Relaxed structures: Fm-3m PaN(100) on Fm-3m ZrC(100)

1 cell of PaN(100) on 1 of ZrC(100), with [01-1] along [011]; the film is strained by −4.7% and −4.7% in the plane and +4.3% along its normal. The learned potential PET-MAD placed the film on the substrate, for up to three pairs of terminations. DFT then relaxed up to 6 Å on each side of the interface, with the rest of the substrate held and the rest of the film rigid, and the same atoms of each slab alone.

The interface (5 C, 5 N, 5 Pa and 5 Zr atoms), relaxed in r2SCAN+rVV10:
20
Lattice="3.3272 0 0 0 3.3272 0 0 0 35.84" pbc="T T F"
C 1.662 1.66 6.839
Zr 3.324 3.326 6.915
Zr 1.662 1.665 9.207
C 3.324 3.325 9.169
Zr 0 0 11.528
C 1.664 1.664 11.528
C 0 0 13.906
Zr 1.664 1.664 13.861
Zr 0 0 16.171
C 1.664 1.664 16.289
N 0 0 18.635
Pa 1.664 1.664 18.716
Pa 0 3.327 21.249
N 1.664 1.663 21.291
Pa 1.663 1.663 23.782
N 0.001 3.326 23.784
Pa 3.325 3.325 26.327
N 1.657 1.665 26.45
Pa 1.659 1.661 28.842
N 3.311 0.002 28.877

The strained slab of Fm-3m PaN(100) alone (5 N and 5 Pa atoms), relaxed in r2SCAN+rVV10:
10
Lattice="3.3272 0 0 0 3.3272 0 0 0 24" pbc="T T F"
N 0.008 3.314 6.934
Pa 1.673 1.65 6.967
N 1.673 1.65 9.462
Pa 0.01 3.313 9.478
Pa 1.673 1.65 11.997
N 0.01 3.313 11.999
Pa 0.007 3.312 14.542
N 1.667 1.652 14.665
Pa 1.668 1.648 17.057
N 3.321 3.316 17.091
